Relaxed structures from a DFT study of the etch step HBr(g) → Br (on 3 W) + H (on 1 O) (HBr splitting its H-Br bond, starting over W and O) on W(110), with half a layer of O in threefold hollows (2×1)

They can include metastable forms and reference structures, such as a clean host or a free molecule. Learned potentials proposed many of the starting structures, and made any amorphous part.

A slab (BrHO8W64), relaxed in r2SCAN+rVV10 with the first 32 atoms held:
74
Lattice="10.9511 0 0 -3.6504 10.3248 0 0 0 25" pbc="T T F"
W 0.913 1.291 6
W 3.65 1.291 6
W 6.388 1.291 6
W 9.126 1.291 6
W 0 3.872 6
W 2.738 3.872 6
W 5.475 3.872 6
W 8.213 3.872 6
W -0.913 6.453 6
W 1.825 6.453 6
W 4.563 6.453 6
W 7.301 6.453 6
W -1.825 9.034 6
W 0.913 9.034 6
W 3.65 9.034 6
W 6.388 9.034 6
W 0 0 8.235
W 2.738 0 8.235
W 5.476 0 8.235
W 8.213 0 8.235
W -0.913 2.581 8.235
W 1.825 2.581 8.235
W 4.563 2.581 8.235
W 7.301 2.581 8.235
W -1.825 5.162 8.235
W 0.913 5.162 8.235
W 3.65 5.162 8.235
W 6.388 5.162 8.235
W -2.738 7.744 8.235
W 0 7.744 8.235
W 2.738 7.744 8.235
W 5.475 7.744 8.235
W 0.903 1.299 10.498
W 3.633 1.3 10.457
W 6.378 1.301 10.502
W 9.107 1.304 10.463
W -0.009 3.88 10.499
W 2.723 3.886 10.464
W 5.462 3.885 10.504
W 8.195 3.882 10.461
W -0.921 6.463 10.497
W 1.811 6.464 10.461
W 4.553 6.461 10.508
W 7.283 6.465 10.46
W -1.834 9.043 10.499
W 0.895 9.046 10.458
W 3.643 9.045 10.499
W 6.371 9.049 10.458
W 5.377 0.081 12.667
W 10.852 0.082 12.663
W 1.835 2.551 12.701
W 7.315 2.556 12.719
W 4.462 2.655 12.66
W 9.935 2.663 12.667
W 0.913 5.14 12.696
W 6.404 5.136 12.714
W 3.538 5.23 12.706
W 9.021 5.245 12.663
W 0.018 7.719 12.715
W 5.495 7.72 12.713
W 2.642 7.829 12.653
W 8.118 7.827 12.661
W -0.895 10.298 12.715
W 4.578 10.301 12.719
O 1.338 0.904 13.854
O 6.807 0.905 13.86
O 0.44 3.484 13.873
O 5.892 3.484 13.858
O -0.485 6.065 13.857
O 5.024 6.09 13.863
O -1.402 8.647 13.855
O 4.072 8.647 13.854
H 1.555 4.218 15.581
Br 2.767 4.957 15.791
